CaAg2SiS4 (I222)

This crystal was modelled from CaAg2SiSe4 (I222; itself a constructed crystal) by replacing Se by S.

Method
Structure relaxed by HSE06 in our DFT code. Relaxed separately: r2SCAN (our DFT code), the machine-learned potential MACE-MPA-0 and r2SCAN+D3(BJ) (our DFT code).

Computing times, on virtual CPUs of a shared AMD EPYC server
Method | k-points | One run
HSE06 (our DFT code) | 3×3×3 | 62 s on 1 CPU
r2SCAN (our DFT code) | 5×5×5 | 43 s on 1 CPU
r2SCAN+D3(BJ) (our DFT code) | 5×5×5 | 28 s on 1 CPU
TM (VASP) | 5×5×5 | not given
HISS (our DFT code) | 3×3×3 | 58 s on 1 CPU
MACE-MPA-0 | n/a | under 1 s on 1 CPU
One run is the wall time to compute the 8-atom cell from scratch, at fixed geometry with those k-points, plus any analysis of its bands, orbitals and charges, which differs between methods. Semilocal runs correct the energies, forces and stresses of HSE06 (our DFT code) and HISS (our DFT code) for a coarse k-mesh, and a single run's time leaves them out.

The formation energy's elemental references include the S8 molecule. The HSE06 k-mesh is coarse, which can put its gap about 0.05 eV off.

Structure
data_CaAg2SiS4
_symmetry_space_group_name_H-M 'I222'
_symmetry_Int_Tables_number 23
_cell_length_a 6.809
_cell_length_b 7.104
_cell_length_c 7.121
_cell_angle_alpha 90
_cell_angle_beta 90
_cell_angle_gamma 90
loop_
_atom_site_label
_atom_site_fract_x
_atom_site_fract_y
_atom_site_fract_z
Si1 0 0 0.5
Ca1 0.5 0 0
S1 0.1794 0.1744 0.3276
Ag1 0 0.2802 0

Ca has 4 S at 2.89 Å; Si has 4 S at 2.13 Å.

Properties
Property | HSE06 | r2SCAN | MACE-MPA-0 | r2SCAN+D3(BJ)
Band gap (eV) | 1.47 | 0.92 | n/a | 0.88
Formation energy (eV/atom) | −0.925 | −0.974 | −0.812 | −1.024
Volume per atom (Å³) | 21.53 | 21.24 | 21.28 | 20.68
Bulk modulus (GPa) | n/a | n/a | 46 | n/a
Harmonic-mean electron mass (m_e) | n/a | 0.291 | n/a | 0.296
Harmonic-mean hole mass (m_e) | n/a | 0.40 | n/a | 0.39

In HSE06 the gap is indirect. Local-orbital LDA in the program CP2K disagrees on the band gap, giving 0.25 eV. PBEsol in our DFT code disagrees on the band gap, giving 0.37 eV.

Stability
At 0 K, HSE06 finds no imaginary vibration at the zone centre, though MACE-MPA-0 finds it unstable, with imaginary vibration in a supercell of 64 atoms (down to 57i cm⁻¹).